Relaxed crystal structures

PbVO3 (P4mm), relaxed in r2SCAN+rVV10:
{"group": "P4mm", "cell": {"a": 3.79, "c": 4.59}, "sites": [["Pb", "1a", 0, 0, 0], ["V", "1b", 0.5, 0.5, 0.5575], ["O", "1b", 0.5, 0.5, 0.1981], ["O", "2c", 0.5, 0, 0.679]]}

SrVHO2 (P4/mmm), relaxed in r2SCAN+rVV10:
{"group": "P4/mmm", "cell": {"a": 3.919, "c": 3.642}, "sites": [["V", "1a", 0, 0, 0], ["Sr", "1d", 0.5, 0.5, 0.5], ["O", "2f", 0, 0.5, 0], ["H", "1b", 0, 0, 0.5]]}

BaVO3 (Pm-3m), relaxed in r2SCAN+rVV10:
{"group": "Pm-3m", "cell": {"a": 3.923}, "sites": [["Ba", "1a", 0, 0, 0], ["V", "1b", 0.5, 0.5, 0.5], ["O", "3c", 0, 0.5, 0.5]]}

Bi2VO5 (I4mm), relaxed in r2SCAN+rVV10:
{"group": "I4mm", "cell": {"a": 3.806, "c": 15.237}, "sites": [["V", "2a", 0, 0, 0], ["O", "2a", 0, 0, 0.1076], ["O", "4b", 0, 0.5, 0.9608], ["Bi", "2a", 0, 0, 0.6861], ["Bi", "2a", 0, 0, 0.3584], ["O", "4b", 0, 0.5, 0.2622]]}

VOF2 (Cc), relaxed in r2SCAN+rVV10:
{"group": "Cc", "cell": {"a": 9.281, "b": 5.008, "c": 5.255, "beta": 128.93}, "sites": [["V", "4a", 0.037, 0.2371, 0.037], ["O", "4a", 0.2512, 0.152, 0.2474], ["F", "4a", 0.9471, 0.065, 0.6312], ["F", "4a", 0.0545, 0.5716, 0.8751]]}

KVO2(OH) (Pm), relaxed in r2SCAN+rVV10:
{"group": "Pm", "cell": {"a": 3.811, "b": 3.811, "c": 4.159, "beta": 92.32}, "sites": [["K", "1a", 0.98, 0, 0.09], ["V", "1b", 0.5392, 0.5, 0.5678], ["O", "1b", 0.5111, 0.5, 0.072], ["O", "1a", 0.517, 0, 0.57], ["O", "1b", 0.0181, 0.5, 0.5769], ["H", "1b", 0.263, 0.5, 1.0229]]}

ThV2O6 (I4/mmm), relaxed in r2SCAN+rVV10:
{"group": "I4/mmm", "cell": {"a": 3.845, "c": 15.128}, "sites": [["Th", "2a", 0, 0, 0], ["V", "4e", 0, 0, 0.3562], ["O", "4e", 0, 0, 0.2529], ["O", "8g", 0, 0.5, 0.0934]]}

SnVO3 (P4mm), relaxed in r2SCAN+rVV10:
{"group": "P4mm", "cell": {"a": 3.753, "c": 4.669}, "sites": [["Sn", "1a", 0, 0, 0], ["V", "1b", 0.5, 0.5, 0.5848], ["O", "1b", 0.5, 0.5, 0.236], ["O", "2c", 0.5, 0, 0.7234]]}

Tl2VO3 (I4mm), relaxed in r2SCAN+rVV10:
{"group": "I4mm", "cell": {"a": 3.704, "c": 15.025}, "sites": [["V", "2a", 0, 0, 0], ["O", "2a", 0, 0, 0.1112], ["O", "4b", 0, 0.5, 0.9609], ["Tl", "2a", 0, 0, 0.3555], ["Tl", "2a", 0, 0, 0.6738]]}

La2VO5 (I4mm), relaxed in r2SCAN:
{"group": "I4mm", "cell": {"a": 3.905, "c": 14.998}, "sites": [["V", "2a", 0, 0, 0], ["O", "2a", 0, 0, 0.1099], ["O", "4b", 0, 0.5, 0.9675], ["La", "2a", 0, 0, 0.6783], ["La", "2a", 0, 0, 0.3535], ["O", "4b", 0, 0.5, 0.2619]]}

VOF2·H2O (Imm2), relaxed in r2SCAN+rVV10:
{"group": "Imm2", "cell": {"a": 3.826, "b": 3.822, "c": 10.446}, "sites": [["V", "2a", 0, 0, 0], ["O", "2a", 0, 0, 0.1525], ["O", "2a", 0, 0, 0.7906], ["F", "2b", 0, 0.5, 0.9771], ["F", "2b", 0, 0.5, 0.4653], ["H", "4c", 0.2023, 0, 0.7358]]}

VOF2 (P4/nmm), relaxed in r2SCAN+rVV10:
{"group": "P4/nmm", "origin": 2, "cell": {"a": 5.382, "c": 3.775}, "sites": [["V", "2c", 0.25, 0.25, 0.0792], ["O", "2c", 0.25, 0.25, 0.5042], ["F", "4d", 0, 0, 0]]}

VOF2 (P4mm), relaxed in HSE06+D3:
{"group": "P4mm", "cell": {"a": 3.794, "c": 3.78}, "sites": [["V", "1b", 0.5, 0.5, 0.5], ["O", "1b", 0.5, 0.5, 0.0814], ["F", "2c", 0.5, 0, 0.583]]}
